Relaxed structures: In0.0625Al0.4375Ga0.5N/GaN on GaN(0001)

Each layer is strained to the substrate's lattice, and an alloy is one quasirandom cell.

A superlattice of the two layers (Al11Ga36InN48), relaxed in r2SCAN:
96
Lattice="6.364 0 0 -3.182 5.5114 0 0 0 30.8974" pbc="T T T"
N -0.034 1.817 0.661
N 3.216 1.856 0.689
N -1.623 4.574 0.661
N 1.624 4.612 0.689
Ga 1.585 0.918 1.284
Al 4.776 0.92 1.273
Ga -0.003 3.669 1.284
Al 3.184 3.675 1.266
N 1.556 0.901 3.245
N 4.815 0.943 3.169
N -0.033 3.652 3.245
N 3.222 3.697 3.153
Al -0.002 1.836 3.827
Ga 3.19 1.848 3.799
Al -1.597 4.589 3.806
Ga 1.605 4.594 3.799
N 0 1.837 5.739
N 3.186 1.851 5.744
N -1.601 4.587 5.698
N 1.605 4.589 5.744
Ga 1.608 0.905 6.363
Ga 4.76 0.911 6.374
Ga -0.003 3.696 6.363
Ga 3.189 3.678 6.409
N 1.723 0.845 8.311
N 4.647 0.846 8.315
N 0.002 3.825 8.311
N 3.183 3.675 8.393
Al -1.58 4.599 8.95
In 0.004 1.839 8.969
Al 3.186 1.826 8.959
Al 1.583 4.602 8.959
N 3.216 1.852 10.881
N -1.622 4.575 10.854
N 1.621 4.615 10.881
N -0.033 1.818 11.081
Al 4.754 0.908 11.542
Al 3.183 3.675 11.486
Ga 1.61 0.903 11.555
Ga -0.004 3.699 11.555
N 4.789 0.928 13.431
N 3.217 3.694 13.394
N 1.564 0.889 13.507
N -0.039 3.666 13.507
Al -0.011 1.831 14.044
Ga 3.183 1.844 14.07
Al -1.601 4.587 14.073
Ga 1.598 4.591 14.07
N -0.007 1.833 15.948
N 3.18 1.841 16.017
N -1.602 4.587 15.965
N 1.593 4.59 16.017
Ga 1.578 0.914 16.619
Ga 4.778 0.921 16.634
Ga -0.01 3.666 16.619
Ga 3.185 3.676 16.65
N 1.586 0.916 18.582
N 4.773 0.919 18.591
N -0.005 3.671 18.582
N 3.182 3.674 18.6
Ga -0.001 1.837 19.228
Ga 3.178 1.834 19.224
Ga -1.591 4.593 19.229
Ga 1.586 4.591 19.224
N 0 1.837 21.185
N 3.18 1.836 21.183
N -1.591 4.593 21.186
N 1.589 4.592 21.183
Ga 1.59 0.918 21.823
Ga 4.772 0.918 21.821
Ga -0.001 3.674 21.823
Ga 3.181 3.674 21.82
N 1.591 0.919 23.781
N 4.774 0.919 23.779
N 0 3.674 23.781
N 3.183 3.675 23.778
Ga 0 1.837 24.419
Ga 3.182 1.837 24.415
Ga -1.591 4.593 24.418
Ga 1.591 4.593 24.415
N 0.001 1.838 26.379
N 3.183 1.838 26.373
N -1.59 4.594 26.378
N 1.592 4.593 26.373
Ga 1.594 0.92 27.016
Ga 4.772 0.918 27.013
Ga 0.003 3.676 27.016
Ga 3.182 3.674 27.014
N 1.594 0.922 28.976
N 4.773 0.918 28.97
N 0.004 3.675 28.976
N 3.181 3.673 28.969
Ga -0.001 1.837 29.606
Ga 3.186 1.839 29.618
Ga -1.591 4.593 29.605
Ga 1.594 4.595 29.618
